Crystal record: Mg3CuGa2Al3 (P-62m)

Mg3CuGa2Al3 was modelled from Mg3PdGa2Al3 (P-62m; itself a constructed crystal) by replacing Pd by Cu.

How was it computed?
We optimised the atoms and lattice with plane-wave r2SCAN in our DFT code, keeping the symmetry. For comparison we relaxed it with the hybrid HSE06 (our DFT code) and PBEsol (our DFT code).

Computing times, on virtual CPUs of a shared AMD EPYC server
Method | k-points | One run
r2SCAN (our DFT code) | 5×5×9 | 46 s on 1 CPU
PBEsol (our DFT code) | 5×5×9 | 26 s on 1 CPU
r2SCAN+SOC (our DFT code) | 5×5×9 | 2.5 min on 6 CPUs
HSE06 (our DFT code) | 5×5×9 | 96 s on 4 CPUs
One run is the wall time to compute the 9-atom cell from scratch, at fixed geometry with those k-points, plus any analysis of its bands, orbitals and charges, which differs between methods.

The resistivity is only the part that phonons cause in a perfect, ordered crystal, by the Boltzmann equation with harmonic phonons and no thermal expansion. In tests, half of 74 compounds measured 1.1 to 2 times r2SCAN's value, or 1.2 to 2.1 times PBEsol's, in part from their defects. A quarter measured more, carbides often several times as much, and a few about a third less than was computed. The mean over directions is the inverse of the mean conductivity, and is near a polycrystal's value. HSE06 tends to make a metal's bands too wide and its moments too large, so a GGA is often nearer to measurement.

Where are the atoms?
The crystal is hexagonal (P-62m). Its primitive cell in POSCAR format:
Mg3CuGa2Al3
1.0
6.7682 0 0
-3.3841 5.8614 0
0 0 3.929
Mg Al Ga Cu
3 3 2 1
Direct
0 0.602 0
0.602 0 0
0.398 0.398 0
0 0.2387 0.5
0.2387 0 0.5
0.7613 0.7613 0.5
0.6667 0.3333 0.5
0.3333 0.6667 0.5
0 0 0

What does the calculation predict?
Property | r2SCAN | HSE06 | PBEsol
Formation energy (eV/atom) | −0.170 | −0.155 | −0.164
Volume per atom (Å³) | 17.32 | 17.65 | 17.28
Resistivity from phonons at 300 K (mean over directions), in μΩ cm | 8.9 | n/a | 9.8
Bulk modulus (GPa) | n/a | 67 | n/a

It has no band gap in r2SCAN. It has none in HSE06 either. Local-orbital PBEsol in the program CP2K has no result, as its relaxation didn't settle in 14 steps.

What is known of its stability?
At 0 K, r2SCAN finds no imaginary vibration in a supercell of 108 atoms.